Relaxed structures from a DFT study of these cases:
- MoO2Br2 adsorbed on a full inhibitor layer of bis(dimethylamino)dimethylsilane (bound by SiMe2(NMe2)2 + H* → SiC4H12N* + C2H7N; 2.1 per nm²) on amorphous SiO2 with 4.1 OH per nm²
- the reaction O-H* + MoO2Br2 → O-MoO2Br* + HBr at a full inhibitor layer of bis(dimethylamino)dimethylsilane (bound by SiMe2(NMe2)2 + H* → SiC4H12N* + C2H7N; 2.1 per nm²) on amorphous SiO2 with 4.1 OH per nm²
- the reaction O-[C4H12NSi]* + MoO2Br2 → O-MoOBr2(O[C4H12NSi])* at a full inhibitor layer of bis(dimethylamino)dimethylsilane (bound by SiMe2(NMe2)2 + H* → SiC4H12N* + C2H7N; 2.1 per nm²) on amorphous SiO2 with 4.1 OH per nm²
- MoO2Br2 adsorbed on a full inhibitor layer of bis(dimethylamino)dimethylsilane (bound by SiMe2(NMe2)2 + H* → SiC4H12N* + C2H7N; 2.1 per nm²), less one molecule per cell, on amorphous SiO2 with 4.1 OH per nm²
- the reaction O-H* + MoO2Br2 → O-MoO2Br* + HBr at a full inhibitor layer of bis(dimethylamino)dimethylsilane (bound by SiMe2(NMe2)2 + H* → SiC4H12N* + C2H7N; 2.1 per nm²), less one molecule per cell, on amorphous SiO2 with 4.1 OH per nm²
- the reaction O-[C4H12NSi]* + MoO2Br2 → O-MoOBr2(O[C4H12NSi])* at a full inhibitor layer of bis(dimethylamino)dimethylsilane (bound by SiMe2(NMe2)2 + H* → SiC4H12N* + C2H7N; 2.1 per nm²), less one molecule per cell, on amorphous SiO2 with 4.1 OH per nm²

They can include metastable forms and reference structures, such as a clean host or a free molecule. Learned potentials proposed many of the starting structures, and made any amorphous part.

A slab (Br2C12H45MoN3O62Si32), relaxed in r2SCAN+rVV10 with the first 34 atoms held:
157
Lattice="12.0481 0 0 -0.1842 12.0409 0 0 0 30" pbc="T T F"
H 6.495 8.504 6
H 1.397 2.37 6.221
H 5.891 4.253 6.189
H 11.44 11.547 6.236
O 0.269 11.591 6.618
O 0.771 2.226 6.933
O 8.161 3.645 7.092
H 10.633 4.226 7.212
Si 6.606 3.958 7.436
Si 6.571 8.685 7.449
Si 0.771 0.764 7.654
O 7.192 10.182 7.744
H 2.94 4.14 7.884
Si 9.444 3.98 8.027
O 5.941 2.668 8.148
O 7.549 7.546 8.092
O 5.076 8.57 8.086
O 2.237 0.405 8.21
O 6.488 5.182 8.481
O 9.145 0.083 8.704
O 11.695 0.874 8.784
O 9.067 5.368 8.81
O 3.884 10.753 8.875
O 9.703 2.679 8.951
Si 7.654 6.183 8.968
Si 7.948 10.878 9.001
Si 3.326 0.06 9.346
Si 10.2 1.178 9.301
Si 4.285 9.267 9.312
O 8.806 9.659 9.647
O 2.968 8.441 9.835
O 6.863 11.426 10.101
O 5.329 9.28 10.562
O 2.308 11.819 10.685
Si 3.008 4.295 9.335
O 3.012 5.891 9.469
O 4.473 1.162 9.661
Si 5.366 2.515 9.668
O 4.377 3.741 9.991
O 1.795 3.607 10.169
O 7.297 6.469 10.512
Si 2.854 7.023 10.578
O 6.537 2.631 10.798
O 10.353 1.1 10.903
Si 9.191 9.468 11.213
O 1.419 6.798 11.299
O 10.68 10 11.444
O 11.733 3.259 11.596
O 4.14 7.035 11.581
Si 1.299 3.316 11.688
O 9.005 7.959 11.738
Si 7.101 11.489 11.707
O 9.048 3.159 11.823
Si 4.979 8.401 11.916
O 7.974 0.855 12.011
Si 10.459 2.336 11.96
Si 7.606 2.423 12.005
Si 7.665 7.069 11.958
Si 2.006 0.299 12.131
O 8.159 10.342 12.108
O 1.986 1.932 12.227
O 0.309 11.847 12.315
O 6.409 7.954 12.527
O 1.693 4.579 12.664
Si 11.451 10.593 12.732
O 5.864 11.351 12.743
Si 1.16 6.122 12.754
O 3.994 9.261 12.86
O 7.964 5.902 13.012
O 0.355 9.372 13.196
O 11.681 6.155 13.31
O 2.733 11.615 13.262
O 10.754 1.761 13.435
O 7.054 2.711 13.504
H 4.745 5.987 13.764
O 1.917 7.157 13.772
O 10.377 11.162 13.82
Si 3.36 10.281 13.95
H 5.107 4.304 14.132
Si 1.14 8.506 14.316
H 7.887 10.195 14.343
Si 5.937 11.294 14.4
Si 10.285 0.611 14.466
Si 8.495 5.756 14.539
C 4.719 5.235 14.554
O 8.715 0.886 14.728
Si 7.388 1.814 14.849
O 9.206 4.326 14.754
H 3.669 5.08 14.807
Si 11.232 6.583 14.834
O 9.649 6.885 14.802
O 2.293 9.479 14.876
O 7.107 10.302 14.898
O 4.537 10.717 14.947
O 6.182 0.75 14.999
O -0.017 7.943 15.3
H 8.765 3.767 15.425
O 7.299 6.012 15.576
O 11.09 0.693 15.851
O 11.637 5.433 15.873
Si 5.729 5.786 16.002
H 4.986 8.129 16.025
H 1.66 0.756 16.054
O 7.547 2.762 16.135
H 10.188 9.551 16.203
H 1.647 3.301 16.325
H 4.17 3.334 16.379
H 2.394 6.2 16.448
H 6.82 3.427 16.467
H 2.655 11.557 16.514
C 1.931 0.037 16.828
H 0.074 2.724 16.838
C 5.213 7.38 16.791
H 8.899 10.61 16.786
C 9.912 10.252 16.992
N 0.674 11.117 17.028
C 0.911 3.359 17.134
N 5.804 4.429 17.136
Si 11.095 11.679 17.124
C 4.616 3.592 17.339
Si 0.406 5.125 17.262
C 1.831 6.291 17.382
H 9.796 6.493 17.398
H 4.34 7.288 17.439
H 6.045 7.777 17.379
H 9.923 4.05 17.517
H 1.527 7.331 17.485
H 1.967 9.559 17.563
H 2.18 0.594 17.745
H 4.908 2.661 17.833
H 9.867 9.703 17.936
C 1.074 10.064 17.947
H 1.368 2.968 18.04
H 3.859 4.081 17.962
H 0.283 9.32 18.05
H 11.094 7.466 18.128
H 7.331 5.366 18.246
H 2.491 6.046 18.213
C 10.421 6.624 18.285
C 6.457 4.734 18.416
C 10.28 4.232 18.537
N 11.202 5.394 18.565
C 10.925 0.582 18.689
H 9.949 1.072 18.65
H 11.686 1.338 18.891
H 10.79 3.344 18.903
H 6.792 3.808 18.891
H 1.316 10.44 18.953
H 5.781 5.251 19.106
H 9.775 6.844 19.137
H 9.424 4.431 19.179
H 10.732 11.938 19.541
O 1.267 4.426 19.993
O 0.742 7.163 19.967
Mo 0.309 5.673 20.631
Br 10.072 5.399 21.564
Br 1.234 5.851 22.881

A slab (Br2C12H45MoN3O62Si32), relaxed in r2SCAN+rVV10 with the first 34 atoms held:
157
Lattice="12.0481 0 0 -0.1842 12.0409 0 0 0 30" pbc="T T F"
H 6.495 8.504 6
H 1.397 2.37 6.221
H 5.891 4.253 6.189
H 11.44 11.547 6.236
O 0.269 11.591 6.618
O 0.771 2.226 6.933
O 8.161 3.645 7.092
H 10.633 4.226 7.212
Si 6.606 3.958 7.436
Si 6.571 8.685 7.449
Si 0.771 0.764 7.654
O 7.192 10.182 7.744
H 2.94 4.14 7.884
Si 9.444 3.98 8.027
O 5.941 2.668 8.148
O 7.549 7.546 8.092
O 5.076 8.57 8.086
O 2.237 0.405 8.21
O 6.488 5.182 8.481
O 9.145 0.083 8.704
O 11.695 0.874 8.784
O 9.067 5.368 8.81
O 3.884 10.753 8.875
O 9.703 2.679 8.951
Si 7.654 6.183 8.968
Si 7.948 10.878 9.001
Si 3.326 0.06 9.346
Si 10.2 1.178 9.301
Si 4.285 9.267 9.312
O 8.806 9.659 9.647
O 2.968 8.441 9.835
O 6.863 11.426 10.101
O 5.329 9.28 10.562
O 2.308 11.819 10.685
Si 3.009 4.295 9.333
O 3.034 5.892 9.459
O 4.477 1.159 9.663
Si 5.366 2.514 9.666
O 4.372 3.734 9.994
O 1.789 3.618 10.167
O 7.301 6.47 10.514
Si 2.864 7.02 10.569
O 6.545 2.644 10.784
O 10.358 1.102 10.905
Si 9.191 9.473 11.213
O 1.425 6.782 11.276
O 10.679 10.01 11.442
O 11.74 3.255 11.614
O 4.141 7.037 11.584
Si 1.306 3.315 11.688
O 9.007 7.965 11.739
Si 7.101 11.493 11.707
O 9.056 3.157 11.833
Si 4.979 8.403 11.919
O 7.971 0.862 11.988
Si 10.464 2.33 11.971
Si 7.607 2.429 11.993
Si 7.667 7.073 11.96
Si 2.011 0.3 12.131
O 8.161 10.348 12.111
O 1.995 1.933 12.221
O 0.316 11.846 12.321
O 6.411 7.959 12.526
O 1.71 4.576 12.664
Si 1.177 6.119 12.737
Si 11.454 10.592 12.73
O 5.87 11.355 12.753
O 3.996 9.262 12.87
O 7.973 5.915 13.021
O 0.356 9.362 13.183
O 11.701 6.163 13.29
O 2.742 11.622 13.264
O 10.76 1.747 13.447
O 7.029 2.713 13.482
O 1.95 7.162 13.738
O 10.393 11.156 13.833
H 4.71 6.014 13.908
Si 3.364 10.288 13.956
H 5.104 4.331 14.246
Si 1.16 8.496 14.289
H 7.86 10.181 14.319
Si 5.934 11.303 14.411
Si 10.255 0.6 14.468
Si 8.518 5.767 14.543
O 8.675 0.87 14.665
O 9.216 4.33 14.749
C 4.723 5.254 14.692
Si 7.369 1.821 14.828
Si 11.259 6.575 14.823
O 9.681 6.885 14.805
O 2.274 9.502 14.876
O 7.115 10.323 14.913
O 6.161 0.762 15.007
H 3.686 5.086 14.988
O 4.537 10.717 14.957
O 0.029 7.919 15.289
H 8.747 3.759 15.394
H 1.837 3.454 15.566
O 7.335 6.041 15.59
O 11.668 5.412 15.84
O 10.977 0.686 15.899
O 7.564 2.772 16.101
Si 5.796 5.802 16.096
H 0.435 2.603 16.207
H 5.228 8.179 16.179
H 2.429 6.369 16.392
H 9.662 9.848 16.41
C 1.253 3.274 16.476
H 6.855 3.457 16.487
H 4.22 3.398 16.608
H 11.4 9.75 16.685
H 1.403 0.028 16.802
C 5.305 7.382 16.924
Si 0.614 4.909 17.04
C 10.467 10.144 17.089
H 1.885 2.775 17.207
H 10.218 3.692 17.178
N 5.951 4.435 17.215
C 1.906 6.196 17.337
Si 10.538 11.979 17.369
H 8.3 0.115 17.482
C 4.771 3.618 17.522
H 4.357 7.328 17.458
H 6.08 7.686 17.632
H 10.034 6.085 17.663
H 1.487 7.149 17.661
C 1.343 0.009 17.892
H 5.092 2.668 17.959
H 10.288 9.644 18.046
C 9.112 0.485 18.114
H 2.631 5.876 18.083
H 8.996 1.565 18.191
C 10.64 3.618 18.186
H 4.096 4.103 18.234
H 7.606 5.31 18.182
H 1.434 11.041 18.235
N 0.016 0.407 18.338
H 2.094 0.706 18.281
H 11.215 2.694 18.267
C 6.73 4.709 18.431
N 11.519 4.784 18.46
C 10.678 6.005 18.543
H 11.307 6.891 18.614
H 9.826 3.603 18.908
H 7.073 3.767 18.868
H 8.971 0.049 19.106
H 6.137 5.242 19.182
O 1.727 3.607 19.448
H 10.051 5.947 19.435
C 11.972 0.469 19.787
H 10.997 0.847 20.097
H 0.685 1.152 20.179
O 1.091 6.212 20.188
H -0.1 11.532 20.267
Mo 0.747 4.581 20.437
Br 10.587 3.964 21.41
Br 1.808 4.178 22.605

A slab (C12H45N3O60Si32), relaxed in r2SCAN+rVV10 with the first 34 atoms held:
152
Lattice="12.0481 0 0 -0.1842 12.0409 0 0 0 27.5" pbc="T T F"
H 6.495 8.504 6
H 1.397 2.37 6.221
H 5.891 4.253 6.189
H 11.44 11.547 6.235
O 0.269 11.591 6.618
O 0.771 2.226 6.933
O 8.161 3.645 7.092
H 10.633 4.226 7.212
Si 6.606 3.958 7.436
Si 6.571 8.685 7.449
Si 0.771 0.764 7.654
O 7.192 10.182 7.743
H 2.94 4.14 7.884
Si 9.444 3.98 8.027
O 5.941 2.668 8.148
O 7.549 7.546 8.092
O 5.076 8.57 8.086
O 2.237 0.405 8.21
O 6.488 5.182 8.481
O 9.145 0.083 8.704
O 11.695 0.874 8.784
O 9.067 5.368 8.81
O 3.884 10.753 8.875
O 9.703 2.679 8.951
Si 7.654 6.183 8.968
Si 7.948 10.878 9
Si 3.326 0.06 9.347
Si 10.2 1.178 9.301
Si 4.285 9.267 9.312
O 8.806 9.659 9.647
O 2.968 8.441 9.835
O 6.863 11.426 10.101
O 5.329 9.28 10.562
O 2.308 11.819 10.685
Si 3.012 4.298 9.333
O 3.024 5.894 9.464
O 4.472 1.162 9.659
Si 5.363 2.514 9.666
O 4.378 3.742 9.991
O 1.798 3.618 10.17
O 7.307 6.462 10.517
Si 2.858 7.023 10.574
O 6.533 2.625 10.795
O 10.343 1.086 10.903
Si 9.182 9.47 11.217
O 1.415 6.806 11.278
O 10.671 9.999 11.457
O 11.723 3.257 11.564
O 4.136 7.035 11.586
Si 1.287 3.321 11.682
Si 7.091 11.498 11.705
O 9.046 3.16 11.773
O 9.001 7.963 11.752
Si 10.451 2.339 11.939
Si 4.978 8.4 11.919
O 7.956 0.864 12.042
Si 7.605 2.438 11.999
Si 7.669 7.06 11.966
Si 1.995 0.299 12.129
O 8.148 10.349 12.105
O 1.97 1.935 12.223
O 0.296 11.85 12.313
O 6.408 7.942 12.525
O 1.641 4.593 12.663
Si 1.128 6.144 12.731
Si 11.424 10.611 12.746
O 5.837 11.355 12.716
O 4 9.259 12.872
O 7.971 5.893 13.023
O 11.634 6.234 13.247
O 0.309 9.394 13.256
O 2.712 11.605 13.262
O 10.753 1.79 13.425
O 7.083 2.789 13.494
H 4.908 5.529 13.601
O 1.887 7.167 13.758
O 10.334 11.201 13.808
Si 3.361 10.283 13.956
Si 1.124 8.508 14.335
H 7.894 10.273 14.294
H 4.897 3.982 14.44
Si 5.929 11.341 14.373
Si 10.268 0.65 14.464
O 9.321 4.176 14.531
Si 8.547 5.61 14.51
C 4.696 5.048 14.559
O 8.719 0.969 14.77
Si 7.381 1.895 14.849
H 3.628 5.178 14.751
Si 11.241 6.565 14.814
O 6.19 0.801 14.939
O 9.639 6.767 14.903
O 2.293 9.473 14.882
O 7.122 10.37 14.863
O 4.537 10.756 14.937
H 10.175 4.15 14.984
H 5.842 8.144 15.094
O -0.021 7.91 15.328
O 7.342 5.564 15.57
O 11.716 5.304 15.694
O 11.108 0.71 15.833
Si 5.712 5.821 15.904
C 5.492 7.655 16.005
H 7.466 3.727 16.126
H 4.438 7.91 16.144
H 1.722 0.692 16.158
O 7.315 2.773 16.19
H 1.744 3.286 16.177
H 10.118 9.59 16.215
H 4.167 3.523 16.641
H 2.631 11.418 16.614
H 0.225 2.553 16.658
H 8.841 10.69 16.748
H 6.054 8.102 16.828
H 2.459 6.096 16.883
C 1.744 11.979 16.918
C 0.992 3.262 16.971
C 9.839 10.311 16.986
N 0.614 11.073 17.057
Si 11.059 11.705 17.12
Si 0.313 4.961 17.205
N 5.368 5.069 17.399
H 10.144 3.345 17.508
H 1.82 9.434 17.543
C 4.629 3.836 17.575
C 1.65 6.18 17.615
H 1.302 7.212 17.61
H 9.104 4.769 17.694
H 2.178 0.456 17.858
H 1.47 2.881 17.874
H 5.281 3.02 17.912
H 9.756 9.773 17.934
C 0.936 9.956 17.927
H 0.109 9.243 17.955
C 9.923 4.196 18.156
H 3.833 3.969 18.32
N 11.103 5.019 18.365
H 6.6 6.412 18.45
C 6.022 5.501 18.617
H 2.083 5.967 18.596
C 10.882 0.658 18.654
H 9.849 1.016 18.651
H 10.06 6.846 18.675
H 11.535 1.526 18.759
H 6.711 4.732 18.996
H 1.164 10.266 18.96
H 9.553 3.795 19.106
C 10.808 6.197 19.158
H 11.71 6.785 19.33
H 5.289 5.707 19.409
H 11.011 0.035 19.544
H 10.405 5.907 20.135

A slab (Br2C12H45MoN3O62Si32), relaxed in r2SCAN+rVV10 with the first 34 atoms held:
157
Lattice="12.0481 0 0 -0.1842 12.0409 0 0 0 30" pbc="T T F"
H 6.495 8.504 6
H 1.397 2.37 6.221
H 5.891 4.253 6.189
H 11.44 11.547 6.235
O 0.269 11.591 6.618
O 0.771 2.226 6.933
O 8.161 3.645 7.092
H 10.633 4.226 7.212
Si 6.606 3.958 7.436
Si 6.571 8.685 7.449
Si 0.771 0.764 7.654
O 7.192 10.182 7.744
H 2.94 4.14 7.884
Si 9.444 3.98 8.027
O 5.941 2.668 8.148
O 7.549 7.546 8.092
O 5.076 8.57 8.086
O 2.237 0.405 8.21
O 6.488 5.182 8.481
O 9.145 0.083 8.704
O 11.695 0.874 8.784
O 9.067 5.368 8.81
O 3.884 10.753 8.875
O 9.703 2.679 8.951
Si 7.654 6.183 8.968
Si 7.948 10.878 9.001
Si 3.326 0.06 9.346
Si 10.2 1.178 9.301
Si 4.285 9.267 9.312
O 8.806 9.659 9.647
O 2.968 8.441 9.835
O 6.863 11.426 10.101
O 5.329 9.28 10.562
O 2.308 11.819 10.685
Si 3.007 4.298 9.334
O 3 5.893 9.472
O 4.47 1.165 9.659
Si 5.36 2.517 9.66
O 4.378 3.747 9.989
O 1.8 3.603 10.167
O 7.308 6.477 10.509
Si 2.847 7.025 10.583
O 6.55 2.629 10.763
O 10.339 1.094 10.908
Si 9.186 9.492 11.22
O 1.408 6.8 11.305
O 10.658 10.057 11.484
O 11.747 3.249 11.588
O 4.137 7.028 11.584
Si 1.313 3.314 11.689
O 9.016 7.981 11.746
Si 7.082 11.505 11.704
O 9.055 3.164 11.77
Si 4.991 8.387 11.916
Si 10.46 2.345 11.952
Si 7.605 2.46 11.981
Si 7.694 7.061 11.954
Si 2.007 0.299 12.134
O 7.922 0.876 12.079
O 8.142 10.359 12.107
O 2.007 1.934 12.227
O 0.298 11.888 12.348
O 6.42 7.918 12.529
O 1.703 4.584 12.66
O 5.817 11.317 12.688
Si 1.154 6.122 12.765
Si 11.397 10.67 12.784
O 4.018 9.235 12.882
O 8.057 5.869 12.961
O 2.736 11.591 13.244
O 0.28 9.441 13.28
O 10.734 1.811 13.446
O 7.045 2.877 13.442
O 11.688 6.111 13.361
O 1.892 7.192 13.759
O 10.297 11.271 13.84
H 4.669 5.204 13.883
Si 3.377 10.274 13.952
H 7.876 10.281 14.244
Si 1.114 8.533 14.327
Si 5.923 11.366 14.343
Si 10.215 0.719 14.516
Si 8.556 5.63 14.48
O 9.283 4.183 14.569
O 6.124 0.865 14.794
O 8.681 1.143 14.836
Si 7.29 1.99 14.803
H 4.747 3.762 14.899
C 4.582 4.839 14.912
Si 11.256 6.543 14.892
O 9.656 6.767 14.899
O 2.302 9.475 14.872
O 7.164 10.474 14.864
O 4.556 10.747 14.934
H 5.379 7.997 15.111
H 3.551 5.028 15.225
O -0.03 7.933 15.311
H 9.69 3.969 15.422
O 7.303 5.776 15.457
H 1.546 0.962 15.739
O 11.023 0.755 15.906
O 11.69 5.426 15.966
Si 5.766 5.783 15.971
H 10.326 9.583 16.046
O 7.064 2.919 16.104
C 5.273 7.564 16.11
H 2.703 11.922 16.156
H 4.244 7.733 16.428
C 1.949 0.311 16.516
H 1.97 3.567 16.629
H 2.423 6.682 16.67
H 5.936 8.142 16.756
H 9.057 10.524 16.843
N 0.82 11.291 16.839
C 10.099 10.196 16.917
Si 11.205 11.68 17.083
H 0.522 2.871 17.342
H 2.204 0.931 17.388
Si 0.464 5.325 17.403
H 1.189 7.671 17.438
H 2.261 9.863 17.388
C 1.264 3.662 17.459
C 1.698 6.711 17.486
H 9.038 2.001 17.601
O 4.425 2.545 17.623
N 5.892 5.043 17.627
H 10.305 7.069 17.704
Mo 6.096 2.702 17.783
H 7.964 5.442 17.829
H 10.172 9.564 17.806
C 1.392 10.377 17.813
Br 9.71 3.24 17.89
H 3.79 4.97 17.877
Br 6.916 0.35 17.965
H 0.659 9.62 18.104
C 7.036 5.674 18.34
H 1.83 3.473 18.373
C 4.663 5.351 18.402
H 2.244 6.674 18.432
H 6.906 6.761 18.375
H 4.569 6.431 18.541
N 11.348 5.514 18.669
C 10.579 6.746 18.711
H 1.724 10.894 18.728
C 11.149 0.324 18.799
H 11.696 1.251 18.977
H 10.104 0.485 19.066
H 11.124 7.57 19.198
H 9.652 6.591 19.274
O 6.459 3.116 19.387
H 4.723 4.871 19.379
H 7.078 5.285 19.357
H 11.359 11.613 19.492
H 0.113 4.052 19.94
C 11.621 4.997 20
H 10.68 4.805 20.527
H 0.161 5.697 20.613

A slab (BrC12H44MoN3O62Si32), relaxed in r2SCAN+rVV10 with the first 34 atoms held:
155
Lattice="12.0481 0 0 -0.1842 12.0409 0 0 0 30" pbc="T T F"
H 6.495 8.504 6
H 1.397 2.37 6.221
H 5.891 4.253 6.189
H 11.44 11.547 6.235
O 0.269 11.591 6.618
O 0.771 2.226 6.933
O 8.161 3.645 7.092
H 10.633 4.226 7.212
Si 6.606 3.958 7.436
Si 6.571 8.685 7.449
Si 0.771 0.764 7.654
O 7.192 10.182 7.744
H 2.94 4.14 7.884
Si 9.444 3.98 8.027
O 5.941 2.668 8.148
O 7.549 7.546 8.092
O 5.076 8.57 8.086
O 2.237 0.405 8.21
O 6.488 5.182 8.481
O 9.145 0.083 8.704
O 11.695 0.874 8.784
O 9.067 5.368 8.81
O 3.884 10.753 8.875
O 9.703 2.679 8.951
Si 7.654 6.183 8.968
Si 7.948 10.878 9.001
Si 3.326 0.06 9.346
Si 10.2 1.178 9.301
Si 4.285 9.267 9.312
O 8.806 9.659 9.647
O 2.968 8.441 9.835
O 6.863 11.426 10.101
O 5.329 9.28 10.562
O 2.308 11.819 10.685
Si 3.008 4.298 9.333
O 3.007 5.893 9.471
O 4.471 1.164 9.661
Si 5.363 2.517 9.666
O 4.378 3.746 9.988
O 1.8 3.608 10.169
O 7.289 6.486 10.5
Si 2.854 7.025 10.581
O 6.531 2.634 10.798
O 10.333 1.085 10.906
Si 9.185 9.483 11.217
O 1.414 6.805 11.297
O 10.669 10.02 11.47
O 11.732 3.25 11.569
O 4.138 7.031 11.586
Si 1.297 3.313 11.684
O 9.006 7.973 11.744
Si 7.082 11.499 11.705
O 9.047 3.158 11.771
Si 10.452 2.34 11.941
Si 7.68 7.058 11.947
Si 4.988 8.391 11.921
Si 7.599 2.456 12.008
Si 2 0.294 12.133
O 7.916 0.873 12.081
O 8.152 10.361 12.105
O 1.983 1.931 12.227
O 0.297 11.859 12.33
O 6.417 7.923 12.533
O 1.667 4.584 12.663
Si 1.138 6.13 12.748
O 5.82 11.308 12.694
Si 11.411 10.632 12.767
O 8.047 5.844 12.923
O 4.007 9.236 12.887
O 11.653 6.169 13.297
O 0.288 9.407 13.279
O 2.719 11.591 13.256
O 10.742 1.803 13.431
O 7.094 2.853 13.502
O 1.883 7.17 13.77
O 10.316 11.232 13.822
Si 3.363 10.272 13.959
Si 1.113 8.512 14.342
H 7.864 10.245 14.256
Si 8.534 5.612 14.446
Si 5.92 11.344 14.352
Si 10.257 0.683 14.488
O 9.277 4.174 14.589
H 4.07 5.24 14.589
O 6.158 0.84 14.817
O 8.717 1.046 14.821
Si 7.356 1.931 14.842
Si 11.218 6.556 14.838
H 4.951 3.746 14.918
O 9.617 6.772 14.86
O 2.292 9.468 14.886
O 7.134 10.411 14.863
O 4.541 10.75 14.939
H 10.062 4.155 15.152
O -0.037 7.906 15.327
C 4.549 4.65 15.376
O 7.242 5.735 15.369
H 5.166 7.868 15.454
O 11.11 0.739 15.847
O 11.609 5.344 15.826
H 1.699 0.782 16.09
H 3.779 4.351 16.089
O 7.21 2.803 16.196
Si 5.852 5.674 16.193
H 10.219 9.581 16.186
H 1.62 3.245 16.332
H 2.378 6.293 16.434
C 5.303 7.426 16.445
H 2.673 11.561 16.541
H 8.912 10.65 16.718
C 1.951 0.046 16.854
H 4.358 7.522 16.979
H 6.055 8.036 16.951
C 9.916 10.29 16.959
N 0.676 11.136 17.019
H 0.153 2.647 17.086
Si 11.1 11.712 17.112
C 0.974 3.355 17.208
Si 0.367 5.093 17.266
C 1.768 6.315 17.34
H 8.447 4.966 17.534
H 1.411 7.336 17.476
H 1.948 9.557 17.534
H 2.196 0.583 17.783
N 6.334 4.947 17.789
Mo 6.367 2.588 17.928
H 10.841 7.299 17.896
H 9.837 9.749 17.907
C 1.052 10.058 17.917
Br 6.749 0.148 17.967
H 0.251 9.32 17.984
O 4.686 2.693 18.08
H 1.563 3.07 18.081
H 7.759 6.515 18.062
C 7.688 5.427 18.165
H 2.412 6.076 18.192
N 11.301 5.349 18.546
H 10.004 1.18 18.62
H 4.368 5.114 18.555
C 10.94 0.618 18.68
C 5.383 5.386 18.841
C 10.864 6.707 18.815
H 11.748 1.315 18.911
H 1.284 10.41 18.936
H 5.445 6.468 18.988
H 7.879 5.152 19.202
H 9.851 6.708 19.231
O 7.117 2.955 19.404
H 11.533 3.478 19.461
H 11.514 7.225 19.536
H 10.668 11.97 19.524
C 11.163 4.474 19.694
H 5.624 4.884 19.778
H 10.11 4.375 19.983
H 11.714 4.848 20.569

A slab (C12H45N3O60Si32), relaxed in r2SCAN+rVV10 with the first 34 atoms held:
152
Lattice="12.0481 0 0 -0.1842 12.0409 0 0 0 27.5" pbc="T T F"
H 6.495 8.504 6
H 1.397 2.37 6.221
H 5.891 4.253 6.189
H 11.44 11.547 6.235
O 0.269 11.591 6.618
O 0.771 2.226 6.933
O 8.161 3.645 7.092
H 10.633 4.226 7.212
Si 6.606 3.958 7.436
Si 6.571 8.685 7.449
Si 0.771 0.764 7.654
O 7.192 10.182 7.743
H 2.94 4.14 7.884
Si 9.444 3.98 8.027
O 5.941 2.668 8.148
O 7.549 7.546 8.092
O 5.076 8.57 8.086
O 2.237 0.405 8.21
O 6.488 5.182 8.481
O 9.145 0.083 8.704
O 11.695 0.874 8.784
O 9.067 5.368 8.81
O 3.884 10.753 8.875
O 9.703 2.679 8.951
Si 7.654 6.183 8.968
Si 7.948 10.878 9
Si 3.326 0.06 9.347
Si 10.2 1.178 9.301
Si 4.285 9.267 9.312
O 8.806 9.659 9.647
O 2.968 8.441 9.835
O 6.863 11.426 10.101
O 5.329 9.28 10.562
O 2.308 11.819 10.685
Si 3.012 4.299 9.331
O 3.035 5.896 9.458
O 4.473 1.161 9.66
Si 5.363 2.515 9.664
O 4.375 3.739 9.991
O 1.796 3.622 10.165
O 7.311 6.462 10.518
Si 2.86 7.021 10.57
O 6.54 2.64 10.781
O 10.353 1.094 10.904
Si 9.181 9.476 11.218
O 1.413 6.788 11.265
O 10.668 10.012 11.46
O 11.735 3.263 11.58
O 4.133 7.039 11.588
Si 1.3 3.32 11.681
Si 7.092 11.505 11.706
O 9.055 3.165 11.773
O 9.002 7.968 11.753
Si 10.46 2.343 11.945
Si 4.978 8.401 11.922
O 7.958 0.873 12.016
Si 7.611 2.447 11.985
Si 7.673 7.061 11.967
Si 2.003 0.301 12.13
O 8.149 10.355 12.109
O 1.983 1.935 12.217
O 0.305 11.85 12.318
O 6.41 7.942 12.524
O 1.681 4.586 12.661
Si 1.154 6.132 12.727
Si 11.429 10.615 12.748
O 5.845 11.367 12.728
O 4.008 9.263 12.881
O 7.98 5.897 13.026
O 0.31 9.387 13.245
O 11.678 6.19 13.288
O 2.724 11.613 13.262
O 10.758 1.785 13.428
O 7.073 2.797 13.473
H 5.021 5.467 13.614
O 1.928 7.179 13.723
O 10.359 11.204 13.83
Si 3.368 10.292 13.962
Si 1.146 8.501 14.309
H 7.878 10.28 14.288
Si 5.927 11.358 14.387
Si 10.247 0.655 14.465
H 4.959 3.946 14.492
O 9.361 4.188 14.504
Si 8.578 5.617 14.506
C 4.768 5.017 14.578
O 8.682 0.95 14.704
H 3.697 5.16 14.727
Si 7.37 1.904 14.826
Si 11.265 6.55 14.846
O 6.168 0.825 14.946
O 9.666 6.779 14.888
O 2.28 9.496 14.882
O 7.13 10.4 14.884
O 4.538 10.764 14.949
H 10.15 4.131 15.061
H 5.861 8.112 15.07
O 0.028 7.892 15.318
H 1.991 3.402 15.516
O 7.392 5.564 15.586
O 11.678 5.325 15.802
O 11.005 0.755 15.875
Si 5.761 5.813 15.928
C 5.536 7.648 16.003
H 7.508 3.739 16.102
H 2.52 6.363 16.135
H 0.579 2.572 16.165
O 7.357 2.785 16.165
H 4.488 7.912 16.168
C 1.387 3.262 16.418
H 11.144 9.751 16.435
H 9.41 10.066 16.399
H 1.195 11.768 16.504
H 4.337 3.447 16.692
H 6.124 8.115 16.796
Si 0.743 4.899 16.992
C 10.324 10.218 16.981
C 2.037 6.225 17.104
H 2.012 2.781 17.171
Si 10.626 12.017 17.338
N 5.433 5.077 17.434
H 1.622 7.191 17.396
H 8.447 0.444 17.649
C 4.771 3.803 17.625
C 1.284 11.832 17.591
H 2.291 0.481 17.81
H 2.819 5.952 17.816
H 10.206 9.672 17.922
H 5.468 3.035 17.982
H 1.573 10.84 17.968
H 11.322 2.817 18.098
N 0.228 0.268 18.176
C 9.336 0.633 18.256
H 10.007 3.999 18.304
H 3.961 3.896 18.363
H 9.361 1.702 18.465
N -0.058 4.761 18.5
H 6.556 6.517 18.479
C 11.011 3.702 18.654
C 6.049 5.567 18.651
H 6.791 4.855 19.04
H 10.712 6.382 19.031
H 9.199 0.098 19.2
H 0.403 6.678 19.23
C 11.672 5.921 19.312
H 5.298 5.724 19.437
C 0.33 0.511 19.598
H 10.919 3.416 19.709
H 1.075 1.291 19.802
H 11.424 0.851 20
H 0.45 11.653 20.155
H 11.601 5.63 20.366
